Relaxed structures from a DFT study of the reaction SiH2Cl2(g) → SiHCl2* + H* (dissociative adsorption) at the two atoms of one dimer (bare Ge and bare Ge) on clean Ge(001)-2×1

They can include metastable forms and reference structures, such as a clean host or a free molecule. Learned potentials proposed many of the starting structures, and made any amorphous part.

A slab (Cl2Ge112H34Si), relaxed in r2SCAN+rVV10 with the first 64 atoms held:
149
Lattice="16.001 0 0 0 16.001 0 0 0 27.5" pbc="T T F"
H 2 0.829 6
H 6 0.829 6
H 10.001 0.829 6
H 14.001 0.829 6
H 2 3.171 6
H 6 3.171 6
H 10.001 3.171 6
H 14.001 3.171 6
H 2 4.829 6
H 6 4.829 6
H 10.001 4.829 6
H 14.001 4.829 6
H 2 7.171 6
H 6 7.171 6
H 10.001 7.171 6
H 14.001 7.171 6
H 2 8.83 6
H 6 8.83 6
H 10.001 8.83 6
H 14.001 8.83 6
H 2 11.172 6
H 6 11.172 6
H 10.001 11.172 6
H 14.001 11.172 6
H 2 12.83 6
H 6 12.83 6
H 10.001 12.83 6
H 14.001 12.83 6
H 2 15.172 6
H 6 15.172 6
H 10.001 15.172 6
H 14.001 15.172 6
Ge 2 2 7
Ge 6 2 7
Ge 10.001 2 7
Ge 14.001 2 7
Ge 2 6 7
Ge 6 6 7
Ge 10.001 6 7
Ge 14.001 6 7
Ge 2 10.001 7
Ge 6 10.001 7
Ge 10.001 10.001 7
Ge 14.001 10.001 7
Ge 2 14.001 7
Ge 6 14.001 7
Ge 10.001 14.001 7
Ge 14.001 14.001 7
Ge 0 2 8.414
Ge 4 2 8.414
Ge 8.001 2 8.414
Ge 12.001 2 8.414
Ge 0 6 8.414
Ge 4 6 8.414
Ge 8.001 6 8.414
Ge 12.001 6 8.414
Ge 0 10.001 8.414
Ge 4 10.001 8.414
Ge 8.001 10.001 8.414
Ge 12.001 10.001 8.414
Ge 0 14.001 8.414
Ge 4 14.001 8.414
Ge 8.001 14.001 8.414
Ge 12.001 14.001 8.414
Ge 4.066 0 9.824
Ge 7.989 0.001 9.826
Ge 12.064 0.001 9.824
Ge 15.988 0.001 9.825
Ge 4.014 4 9.825
Ge 7.937 4.001 9.824
Ge 12.015 3.997 9.819
Ge 15.937 3.999 9.822
Ge 4.064 8.001 9.824
Ge 7.987 8.001 9.824
Ge 12.063 8.002 9.821
Ge 15.988 8.001 9.824
Ge 4.014 12 9.827
Ge 7.936 12 9.826
Ge 12.011 12.001 9.823
Ge 15.937 12.001 9.823
Ge 2.034 0 11.144
Ge 10.033 0.001 11.147
Ge 1.966 3.999 11.142
Ge 9.973 3.993 11.138
Ge 2.033 8.002 11.144
Ge 10.033 8.003 11.142
Ge 1.967 11.999 11.145
Ge 9.969 11.998 11.147
Ge 6.032 0 11.332
Ge 14.031 0.001 11.329
Ge 5.97 4.002 11.331
Ge 13.968 3.997 11.323
Ge 6.03 8.004 11.33
Ge 14.03 8.001 11.325
Ge 5.97 11.998 11.336
Ge 13.968 12.004 11.324
Ge 1.999 2 12.535
Ge 9.997 2.001 12.54
Ge 1.994 5.999 12.529
Ge 10.005 5.993 12.512
Ge 1.999 10 12.54
Ge 9.992 10.001 12.538
Ge 2.001 14 12.533
Ge 10.002 14.001 12.533
Ge 6 2.002 12.793
Ge 13.997 2.001 12.79
Ge 5.997 6.005 12.791
Ge 13.991 5.996 12.779
Ge 5.999 9.998 12.802
Ge 13.991 10.005 12.779
Ge 6.001 14.001 12.795
Ge 14 14.002 12.789
Ge 3.913 1.868 14.13
Ge 11.911 1.876 14.133
Ge 0.083 2.128 14.127
Ge 8.082 2.139 14.139
Ge 0.073 5.861 14.115
Ge 8.108 5.875 14.088
Ge 3.905 6.128 14.126
Ge 11.908 6.136 14.116
Ge 3.91 9.866 14.141
Ge 11.911 9.87 14.123
Ge 0.071 10.138 14.119
Ge 8.093 10.139 14.133
Ge 0.086 13.87 14.126
Ge 8.091 13.876 14.128
Ge 3.912 14.127 14.13
Ge 11.915 14.135 14.128
Ge 0.984 -0.001 14.914
Ge 8.987 0.007 14.919
Ge 3.01 3.997 14.913
Ge 11.011 4.009 14.911
Ge 0.948 7.999 14.891
Ge 3.012 11.998 14.921
Ge 11.017 12.003 14.906
Ge 8.985 8.001 14.958
Ge 11.379 0.003 15.743
Ge 0.618 4.001 15.739
Ge 8.62 4.029 15.733
Ge 3.323 7.992 15.732
Ge 0.616 11.999 15.741
Ge 8.634 12.008 15.744
Ge 3.374 15.999 15.743
Ge 11.41 8 15.753
H 6.065 6.927 16.553
H 8.312 7.845 16.934
Si 6.905 7.717 17.469
Cl 6.19 9.61 17.647
Cl 7.038 6.806 19.276

A slab (Cl2Ge112H34Si), relaxed in r2SCAN+rVV10 with the first 64 atoms held:
149
Lattice="16.001 0 0 0 16.001 0 0 0 27.5" pbc="T T F"
H 2 0.829 6
H 6 0.829 6
H 10.001 0.829 6
H 14.001 0.829 6
H 2 3.171 6
H 6 3.171 6
H 10.001 3.171 6
H 14.001 3.171 6
H 2 4.829 6
H 6 4.829 6
H 10.001 4.829 6
H 14.001 4.829 6
H 2 7.171 6
H 6 7.171 6
H 10.001 7.171 6
H 14.001 7.171 6
H 2 8.83 6
H 6 8.83 6
H 10.001 8.83 6
H 14.001 8.83 6
H 2 11.172 6
H 6 11.172 6
H 10.001 11.172 6
H 14.001 11.172 6
H 2 12.83 6
H 6 12.83 6
H 10.001 12.83 6
H 14.001 12.83 6
H 2 15.172 6
H 6 15.172 6
H 10.001 15.172 6
H 14.001 15.172 6
Ge 2 2 7
Ge 6 2 7
Ge 10.001 2 7
Ge 14.001 2 7
Ge 2 6 7
Ge 6 6 7
Ge 10.001 6 7
Ge 14.001 6 7
Ge 2 10.001 7
Ge 6 10.001 7
Ge 10.001 10.001 7
Ge 14.001 10.001 7
Ge 2 14.001 7
Ge 6 14.001 7
Ge 10.001 14.001 7
Ge 14.001 14.001 7
Ge 0 2 8.414
Ge 4 2 8.414
Ge 8.001 2 8.414
Ge 12.001 2 8.414
Ge 0 6 8.414
Ge 4 6 8.414
Ge 8.001 6 8.414
Ge 12.001 6 8.414
Ge 0 10.001 8.414
Ge 4 10.001 8.414
Ge 8.001 10.001 8.414
Ge 12.001 10.001 8.414
Ge 0 14.001 8.414
Ge 4 14.001 8.414
Ge 8.001 14.001 8.414
Ge 12.001 14.001 8.414
Ge 4.063 0 9.823
Ge 7.988 0 9.825
Ge 12.062 0 9.825
Ge 15.987 0 9.825
Ge 4.013 4 9.825
Ge 7.938 4 9.824
Ge 12.012 3.999 9.824
Ge 15.937 4 9.823
Ge 4.063 8 9.823
Ge 7.989 8.001 9.824
Ge 12.063 8 9.823
Ge 15.988 8.001 9.825
Ge 4.013 12.001 9.824
Ge 7.94 12.001 9.824
Ge 12.018 12.003 9.821
Ge 15.938 12.001 9.824
Ge 2.032 0.001 11.144
Ge 10.032 0.001 11.148
Ge 1.967 4.001 11.144
Ge 9.969 4.001 11.146
Ge 2.033 8.001 11.145
Ge 10.033 8.001 11.144
Ge 1.968 12 11.145
Ge 9.977 12.003 11.138
Ge 6.03 0.002 11.328
Ge 14.029 -0.001 11.331
Ge 5.97 4.002 11.33
Ge 13.969 3.999 11.328
Ge 6.031 8 11.328
Ge 14.03 8 11.329
Ge 5.97 12.001 11.328
Ge 13.97 11.999 11.33
Ge 1.998 2.001 12.534
Ge 9.999 2.001 12.539
Ge 1.998 6.001 12.534
Ge 9.991 6 12.531
Ge 2.001 10 12.536
Ge 10.003 10.009 12.523
Ge 1.998 14.001 12.532
Ge 9.998 13.997 12.533
Ge 5.999 2.001 12.791
Ge 13.998 1.999 12.791
Ge 6 6.002 12.792
Ge 13.996 5.999 12.788
Ge 6 10.001 12.786
Ge 13.995 9.999 12.791
Ge 5.996 14.002 12.787
Ge 13.998 13.999 12.792
Ge 3.912 1.873 14.127
Ge 11.912 1.871 14.134
Ge 0.085 2.126 14.128
Ge 8.083 2.135 14.134
Ge 0.083 5.869 14.127
Ge 8.092 5.872 14.121
Ge 3.912 6.131 14.127
Ge 11.906 6.125 14.119
Ge 3.917 9.873 14.13
Ge 11.907 9.862 14.131
Ge 0.084 10.126 14.127
Ge 8.102 10.13 14.093
Ge 0.085 13.868 14.128
Ge 8.082 13.877 14.122
Ge 3.911 14.131 14.127
Ge 11.908 14.124 14.13
Ge 8.984 0.004 14.916
Ge 3.012 4.002 14.914
Ge 11.005 4 14.912
Ge 0.984 7.997 14.916
Ge 3.014 12.001 14.914
Ge 11.011 11.993 14.915
Ge 0.985 15.998 14.914
Ge 8.957 8.005 14.968
Ge 3.376 0.001 15.74
Ge 0.622 3.998 15.74
Ge 8.619 4.009 15.745
Ge 3.377 8.001 15.742
Ge 0.623 11.997 15.74
Ge 8.61 11.996 15.716
Ge 11.374 15.997 15.741
Ge 11.39 7.984 15.75
Cl 7.692 8.218 17.524
H 10.01 9.927 17.647
Si 8.974 9.463 18.582
H 8.144 10.528 19.164
Cl 9.84 8.376 20.066

A slab (Cl2Ge112H34Si), relaxed in r2SCAN+rVV10 with the first 64 atoms held:
149
Lattice="16.001 0 0 0 16.001 0 0 0 27.5" pbc="T T F"
H 2 0.829 6
H 6 0.829 6
H 10.001 0.829 6
H 14.001 0.829 6
H 2 3.171 6
H 6 3.171 6
H 10.001 3.171 6
H 14.001 3.171 6
H 2 4.829 6
H 6 4.829 6
H 10.001 4.829 6
H 14.001 4.829 6
H 2 7.171 6
H 6 7.171 6
H 10.001 7.171 6
H 14.001 7.171 6
H 2 8.83 6
H 6 8.83 6
H 10.001 8.83 6
H 14.001 8.83 6
H 2 11.172 6
H 6 11.172 6
H 10.001 11.172 6
H 14.001 11.172 6
H 2 12.83 6
H 6 12.83 6
H 10.001 12.83 6
H 14.001 12.83 6
H 2 15.172 6
H 6 15.172 6
H 10.001 15.172 6
H 14.001 15.172 6
Ge 2 2 7
Ge 6 2 7
Ge 10.001 2 7
Ge 14.001 2 7
Ge 2 6 7
Ge 6 6 7
Ge 10.001 6 7
Ge 14.001 6 7
Ge 2 10.001 7
Ge 6 10.001 7
Ge 10.001 10.001 7
Ge 14.001 10.001 7
Ge 2 14.001 7
Ge 6 14.001 7
Ge 10.001 14.001 7
Ge 14.001 14.001 7
Ge 0 2 8.414
Ge 4 2 8.414
Ge 8.001 2 8.414
Ge 12.001 2 8.414
Ge 0 6 8.414
Ge 4 6 8.414
Ge 8.001 6 8.414
Ge 12.001 6 8.414
Ge 0 10.001 8.414
Ge 4 10.001 8.414
Ge 8.001 10.001 8.414
Ge 12.001 10.001 8.414
Ge 0 14.001 8.414
Ge 4 14.001 8.414
Ge 8.001 14.001 8.414
Ge 12.001 14.001 8.414
Ge 4.065 0 9.824
Ge 7.988 0 9.825
Ge 12.064 0 9.823
Ge 15.987 0 9.825
Ge 4.012 4 9.824
Ge 7.939 4 9.824
Ge 12.014 3.998 9.823
Ge 15.935 4.001 9.824
Ge 4.064 8.001 9.823
Ge 7.989 8.001 9.824
Ge 12.065 8.001 9.822
Ge 15.987 8.001 9.825
Ge 4.012 12.001 9.824
Ge 7.939 12.001 9.824
Ge 12.014 12.001 9.823
Ge 15.935 12.001 9.824
Ge 2.033 0.001 11.144
Ge 10.033 -0.001 11.145
Ge 1.966 4 11.143
Ge 9.972 3.996 11.144
Ge 2.033 8 11.143
Ge 10.035 7.997 11.141
Ge 1.966 12.001 11.143
Ge 9.972 11.996 11.144
Ge 6.031 0.002 11.33
Ge 14.03 0.001 11.33
Ge 5.97 4.002 11.328
Ge 13.968 4.002 11.331
Ge 6.03 8.001 11.327
Ge 14.029 8 11.33
Ge 5.969 12.003 11.328
Ge 13.968 12 11.331
Ge 1.999 2 12.534
Ge 9.998 1.997 12.539
Ge 1.998 6 12.532
Ge 9.997 5.996 12.526
Ge 1.995 10 12.533
Ge 9.998 9.997 12.531
Ge 1.999 14.001 12.532
Ge 10.001 13.998 12.53
Ge 6 2.003 12.79
Ge 13.997 2.001 12.791
Ge 6 6.002 12.787
Ge 13.991 6.002 12.794
Ge 5.996 10.002 12.785
Ge 13.991 9.999 12.793
Ge 5.999 14.002 12.79
Ge 13.998 14.002 12.791
Ge 3.913 1.873 14.127
Ge 11.911 1.875 14.133
Ge 0.084 2.13 14.128
Ge 8.082 2.142 14.135
Ge 0.083 5.87 14.125
Ge 8.095 5.879 14.103
Ge 3.914 6.13 14.124
Ge 11.901 6.14 14.132
Ge 3.911 9.872 14.124
Ge 11.903 9.861 14.133
Ge 0.081 10.128 14.127
Ge 8.09 10.136 14.106
Ge 0.085 13.871 14.127
Ge 8.088 13.883 14.123
Ge 3.912 14.132 14.128
Ge 11.911 14.136 14.128
Ge 0.984 0 14.913
Ge 8.985 0.012 14.918
Ge 3.013 4.002 14.914
Ge 11.005 4.007 14.91
Ge 0.982 7.999 14.915
Ge 3.012 12.002 14.913
Ge 11.017 12.001 14.904
Ge 8.947 8.008 14.967
Ge 3.375 0.002 15.74
Ge 11.377 0.003 15.744
Ge 0.622 4.001 15.74
Ge 8.617 4.023 15.738
Ge 3.376 7.999 15.734
Ge 0.621 12 15.739
Ge 8.629 12.003 15.718
Ge 11.372 8.004 15.772
H 5.966 10.122 16.709
Cl 7.461 7.795 17.528
Si 6.507 9.582 17.969
H 7.491 10.451 18.628
Cl 4.981 9.201 19.259
